Relaxed structures: amorphous Zr57Ti43

A learned potential made each cell by melting and quenching, and DFT then relaxed it at 0 K.

A cell of the glass, with its volume free (43 Ti and 57 Zr atoms), relaxed in r2SCAN:
100
Lattice="12.7428 0 0 0 12.7428 0 0 0 12.7428" pbc="T T T"
Zr 7.973 8.808 0.003
Zr 11.338 1.346 0.208
Zr 4.14 4.42 0.271
Ti 12.5 4.658 0.321
Ti 10.238 6.542 0.321
Ti 2.721 7.073 0.254
Ti 5.218 1.633 0.637
Ti 12.695 7.483 0.716
Zr 11.071 10.92 0.849
Zr 8.191 1.145 0.917
Zr 6.068 11.529 0.92
Zr 0.789 12.476 1.536
Zr 7.972 6.106 1.884
Ti 3.25 9.17 1.978
Zr 9.654 3.343 2.146
Zr 6.308 3.625 2.256
Zr 1.911 4.863 2.353
Zr 6.216 8.751 2.356
Zr 3.163 1.96 2.527
Ti 0.431 9.681 2.455
Ti 4.301 6.472 2.579
Zr 10.041 8.451 2.553
Zr 8.434 11.204 2.566
Zr 3.568 11.787 2.558
Ti 10.901 0.575 2.945
Zr 0.135 2.613 2.93
Zr 11.536 5.657 2.931
Ti 1.629 7.434 3.196
Ti 5.86 0.932 3.299
Ti 8.571 1.274 4.127
Zr 11.132 10.829 4.078
Ti 8.102 4.003 4.376
Zr 5.903 11.145 4.446
Ti 0.825 12.687 4.37
Zr 4.132 3.717 4.534
Zr 6.285 6.137 4.612
Ti 2.041 9.972 4.557
Ti 9.281 6.522 4.659
Ti 7.741 9.036 4.746
Zr 10.825 3.318 5.006
Zr 4.57 8.553 5.025
Zr 12.212 7.848 5.11
Zr 3.635 0.54 5.291
Zr 2.971 6.129 5.388
Ti 0.291 5.124 5.579
Ti 6.426 2.495 5.782
Ti 11.432 0.464 5.889
Zr 1.465 2.634 5.871
Zr 8.653 11.72 5.881
Ti 9.88 9.027 6.197
Ti 0 10.466 6.355
Ti 7.952 4.515 7.036
Zr 3.459 10.724 7.03
Ti 1.244 0.072 7.132
Zr 9.197 1.902 7.083
Ti 5.273 4.965 7.08
Zr 10.557 5.861 7.075
Zr 1.764 8.264 7.141
Zr 6.088 0.169 7.228
Ti 6.457 10.069 7.204
Ti 4.073 2.43 7.412
Zr 7.645 7.179 7.386
Ti 12.072 3.372 7.715
Zr 4.639 7.782 7.926
Ti 2.778 4.765 8.027
Ti 10.823 11.24 8.004
Ti 0.399 5.797 8.334
Zr 11.539 8.416 8.438
Ti 11.741 0.948 8.76
Zr 6.846 2.583 8.845
Ti 1.632 2.37 8.943
Zr 8.414 12.402 8.964
Zr 8.719 9.461 9.091
Zr 3.574 0.08 9.172
Zr 0.851 10.738 9.189
Zr 9.585 3.978 9.386
Ti 6.194 5.316 9.623
Ti 3.335 9.646 9.942
Zr 5.825 10.832 10.085
Ti 6.312 8.058 10.176
Zr 4.158 3.03 10.312
Ti 3.798 6.467 10.342
Zr 1.113 7.698 10.439
Ti 12.2 3.116 10.645
Ti 11.511 5.934 10.617
Zr 8.641 6.564 10.59
Ti 11.157 11.683 10.709
Ti 9.563 1.484 10.761
Zr 0.778 0.256 11.005
Zr 1.74 4.871 11.037
Zr 6.313 0.698 11.135
Zr 10.922 8.862 11.394
Zr 8.563 11.446 11.766
Zr 7.232 3.67 11.987
Zr 3.529 12.05 12.09
Ti 10.095 3.915 12.156
Ti 4.586 9.186 12.322
Zr 5.969 6.531 12.437
Zr 1.29 9.965 12.351
Zr 1.911 2.259 12.571

A cell of the glass, with its volume free (43 Ti and 57 Zr atoms), relaxed in r2SCAN:
100
Lattice="12.7557 0 0 0 12.7557 0 0 0 12.7557" pbc="T T T"
Zr 6.593 2.691 0.079
Zr 3.362 3.285 0.331
Zr 12.254 2.041 0.414
Ti 11.778 9.136 0.563
Zr 7.197 12.604 0.644
Ti 8.347 5.101 0.664
Zr 5.401 5.512 0.92
Zr 10.825 11.982 1.09
Zr 1.825 8.454 1.197
Ti 3.614 10.715 1.261
Zr 8.68 9.573 1.424
Ti 0.768 11.314 1.391
Zr 4.304 0.6 1.504
Zr 9.298 2.091 1.543
Ti 10.996 4.465 1.58
Ti 4.865 8.424 1.741
Ti 1.209 3.587 2.419
Ti 12.672 6.488 2.377
Ti 1.611 0.931 2.609
Zr 2.881 5.953 2.728
Zr 10.03 7.319 2.712
Zr 7.083 7.203 2.766
Ti 11.524 9.892 3.041
Ti 6.716 1.247 3.123
Zr 7.516 4.177 3.13
Zr 4.199 3.256 3.162
Zr 5.987 10.954 3.209
Ti 8.863 12.297 3.265
Ti 11.703 2.516 3.356
Ti 0.997 8.323 3.935
Zr 2.216 11.06 3.875
Zr 11.994 12.598 3.972
Ti 10.19 4.86 4.203
Ti 3.827 8.413 4.359
Zr 9.041 9.702 4.612
Zr 4.003 0.779 4.8
Zr 8.988 2.161 4.788
Zr 0.231 4.876 4.928
Ti 1.072 2.035 5.021
Zr 5.347 5.834 5.003
Ti 11.339 7.466 5.18
Ti 6.333 8.766 5.203
Zr 8.378 6.717 5.503
Ti 2.442 6.549 5.584
Zr 7.032 12.658 5.698
Ti 3.148 3.965 5.759
Zr 5.917 2.778 5.914
Zr 12.219 10.174 5.858
Ti 11.214 2.448 6.183
Zr 10.082 12.098 6.206
Zr 4.51 10.729 6.366
Zr 2.003 9.278 6.509
Zr 1.714 12.459 6.599
Ti 10.836 5.321 6.875
Zr 8.222 4.176 7.141
Ti 4.509 7.756 7.209
Zr 7.532 10.41 7.438
Zr 10.046 8.693 7.583
Zr 0.655 3.334 7.681
Zr 0.08 7.288 7.694
Zr 3.523 2.282 7.824
Ti 11.926 0.52 8.022
Ti 5.399 4.704 8.033
Ti 5.217 0.05 8.085
Zr 8.917 1.025 8.09
Zr 7.163 7.203 8.12
Zr 2.627 5.679 8.423
Zr 0.138 10.451 8.771
Ti 10.191 3.603 8.921
Ti 6.711 2.391 8.963
Ti 3.16 11.196 9.029
Ti 9.898 11.217 9.08
Zr 9.997 6.483 9.444
Ti 2.693 8.467 9.382
Zr 1.583 0.684 9.509
Zr 5.525 9.639 9.555
Ti 12.391 5.044 9.758
Ti 4.897 6.879 9.876
Ti 8.356 8.908 9.988
Ti 11.991 2.286 10.189
Zr 6.939 12.331 10.212
Zr 2.029 3.578 10.521
Zr 7.61 4.836 10.455
Zr 4.545 1.55 10.663
Ti 10.881 9.356 10.709
Ti 4.921 4.395 10.889
Zr 0.266 7.567 10.945
Zr 11.777 12.251 11.075
Zr 9.152 1.442 11.158
Zr 1.415 10.34 11.521
Ti 10.313 4.094 11.623
Ti 4.258 11.713 11.559
Ti 8.894 11.036 11.748
Zr 2.882 6.267 11.943
Ti 4.015 8.894 11.923
Zr 6.916 7.524 12.142
Zr 1.893 0.625 12.355
Zr 10.267 6.931 12.438
Zr 0.255 5.054 12.671
Ti 6.154 10.166 12.746

A cell of the glass, with its volume free (43 Ti and 57 Zr atoms), relaxed in r2SCAN:
100
Lattice="12.7579 0 0 0 12.7579 0 0 0 12.7579" pbc="T T T"
Zr 12.287 4.739 0.055
Zr 1.334 7.524 0.11
Ti 9.326 9.078 0.152
Zr 12.193 0.031 0.302
Zr 2.285 4.094 0.253
Zr 6.87 7.33 0.319
Ti 9.974 6.479 0.548
Zr 2.296 0.723 0.564
Zr 4.446 9.552 0.843
Ti 3.925 6.74 0.886
Zr 9.899 3.03 0.951
Zr 7.307 10.886 1.381
Ti 0.808 10.347 1.64
Ti 10.807 10.685 1.909
Ti 7.302 2.53 1.975
Zr 5.327 0.535 2.094
Zr 5.047 4.57 2.072
Zr 9.584 0.468 2.163
Zr 11.911 8.035 2.247
Zr 12.57 2.573 2.309
Ti 8.059 5.133 2.524
Zr 8.744 7.919 2.724
Zr 1.598 5.286 2.756
Zr 3.131 11.273 2.87
Zr 3.043 2.496 3.019
Zr 11.259 5.21 3.095
Zr 5.585 7.632 3.122
Zr 0.74 0.257 3.227
Zr 2.651 8.224 3.311
Ti 5.743 10.51 3.803
Ti 8.776 10.601 3.861
Ti 7.319 0.061 4.061
Zr 9.448 3.058 4.099
Ti 11.025 11.969 4.419
Zr 6.222 2.85 4.523
Zr 0.741 10.181 4.589
Zr 3.698 5.413 4.771
Zr 4.404 0.242 4.926
Ti 1.157 3.125 4.986
Ti 6.759 5.802 4.985
Ti 9.461 6.138 5.092
Zr 10.775 8.902 5.12
Zr 0.399 6.983 5.175
Ti 11.882 1.662 5.452
Zr 7.592 8.657 5.613
Zr 3.577 10.102 5.855
Zr 1.579 0.008 6.125
Zr 9.199 0.794 6.129
Ti 4.992 7.511 6.173
Zr 11.442 4.497 6.342
Zr 6.41 11.259 6.54
Ti 8.325 4.007 6.713
Zr 3.538 2.547 6.775
Ti 9.332 10.714 6.796
Ti 5.59 4.476 6.911
Ti 11.636 12.145 7.045
Zr 1.703 4.952 7.101
Zr 6.492 1.62 7.203
Ti 12.705 9.537 7.235
Ti 2.269 7.984 7.266
Ti 9.782 7.64 7.533
Ti 7.254 6.582 7.675
Ti 4.107 12.685 7.821
Ti 12.459 6.874 8.031
Zr 0.766 1.937 8.186
Ti 10.667 2.386 8.22
Ti 4.915 9.021 8.281
Ti 1.977 10.983 8.46
Ti 9.546 5.036 8.625
Ti 7.813 9.321 8.555
Zr 4.015 6.107 8.68
Ti 9.72 12.63 8.884
Ti 8.378 2.315 9.402
Ti 12.07 4.405 9.448
Zr 6.97 12.237 9.382
Zr 10.683 9.755 9.474
Zr 6.639 4.342 9.663
Zr 3.062 3.271 9.791
Ti 5.465 1.627 9.945
Zr 1.036 8.767 9.872
Ti 4.328 10.992 9.883
Zr 12.427 12.235 9.928
Ti 2.615 0.483 10.16
Ti 6.155 7.13 10.194
Zr 1.533 5.807 10.36
Zr 8.927 7.372 10.44
Ti 10.608 1.615 10.984
Ti 11.687 7.009 10.983
Zr 3.793 8.28 10.956
Ti 0.483 2.281 11.166
Zr 9.741 4.455 11.221
Zr 6.813 9.86 11.276
Ti 4.406 5.227 11.413
Zr 1.963 10.861 11.764
Zr 9.505 11.673 11.839
Zr 7.627 1.259 12.102
Zr 5.071 12.222 12.133
Ti 11.921 9.587 12.367
Zr 4.662 2.46 12.519
Zr 7.066 4.329 12.573

A cell of the glass, with its volume free (43 Ti and 57 Zr atoms), relaxed in r2SCAN:
100
Lattice="12.7466 0 0 0 12.7466 0 0 0 12.7466" pbc="T T T"
Ti 3.102 9.883 0.32
Zr 3.347 0.036 0.388
Zr 5.162 5.096 0.733
Zr 8.003 3.241 0.823
Zr 10.161 7.082 0.779
Zr 7.936 9.241 1.042
Zr 8.781 12.524 1.042
Zr 10.96 9.933 1.317
Zr 5.874 11.465 1.397
Ti 0.422 11.578 1.552
Zr 5.503 1.704 1.706
Zr 10.934 2.167 1.811
Zr 2.758 6.7 1.88
Ti 0.905 8.725 1.875
Zr 0.057 4.716 1.999
Zr 1.227 1.447 2.22
Zr 3.145 3.694 2.231
Ti 4.959 8.747 2.231
Zr 7.235 6.646 2.428
Ti 9.844 4.742 2.593
Zr 2.654 11.127 2.854
Ti 11.702 7.094 3.208
Zr 8.203 1.31 3.252
Zr 6.438 3.939 3.419
Ti 9.648 8.748 3.509
Ti 8.163 11.1 3.541
Zr 10.843 12.243 3.456
Zr 3.603 1.221 4.096
Ti 2.89 8.841 4.313
Ti 7.027 8.753 4.332
Zr 12.693 9.779 4.263
Zr 5.159 11.167 4.29
Zr 4.412 6.544 4.353
Ti 1.389 3.361 4.503
Zr 11.413 2.173 4.794
Zr 1.341 6.372 4.777
Ti 9.072 6.367 4.789
Zr 0.949 12.742 4.813
Ti 11.522 4.955 4.909
Ti 8.912 3.509 5.097
Zr 6.485 1.663 5.455
Zr 4.158 3.753 5.548
Zr 6.617 5.891 5.817
Ti 9.928 10.423 5.859
Ti 9.069 0.516 5.965
Zr 11.284 7.7 6.018
Ti 2.801 10.863 6.141
Zr 7.036 11.29 6.361
Zr 5.206 8.78 6.49
Ti 1.956 2.056 6.754
Zr 11.837 0.251 6.937
Ti 8.235 8.314 6.887
Zr 4.369 0.51 6.966
Ti 2.021 4.669 7.197
Ti 12.303 3.536 7.265
Zr 2.329 8.23 7.345
Zr 12.676 10.012 7.331
Ti 9.789 5.427 7.401
Ti 4.303 6.076 7.502
Ti 9.857 2.322 7.691
Zr 7.332 3.575 7.669
Ti 12.62 6.367 7.793
Ti 4.655 11.061 8.398
Zr 1.691 12.503 8.387
Zr 4.482 3.172 8.484
Zr 9.689 11.863 8.496
Ti 10.167 8.892 8.662
Zr 6.924 0.591 8.841
Zr 7.31 6.342 8.924
Ti 7.187 10.216 8.868
Zr 4.927 8.231 9.504
Ti 2.064 6.264 9.556
Zr 1.868 2.848 9.672
Zr 11.847 1.553 9.759
Ti 9.371 4.14 9.777
Ti 12.662 8.19 9.781
Ti 12.214 11.055 9.875
Zr 2.356 10.065 10.016
Ti 4.014 0.527 10.059
Zr 12.336 4.705 10.068
Ti 10.127 6.636 10.142
Zr 4.713 5.494 10.538
Zr 6.578 3.239 10.815
Ti 7.976 8.513 10.763
Zr 9.141 1.554 11.097
Zr 8.607 11.256 11.229
Ti 1.317 12.603 11.157
Ti 10.647 9.046 11.338
Zr 5.428 10.604 11.284
Ti 2.895 7.667 11.78
Ti 6.302 0.632 11.901
Ti 3.87 2.598 11.958
Zr 7.791 5.939 12.041
Ti 0.518 9.918 12.139
Zr 2.153 4.937 12.215
Zr 0.603 2.42 12.338
Zr 11.388 12.526 12.31
Zr 10.668 4.181 12.395
Ti 0.089 7.066 12.359
Ti 5.676 7.865 12.411
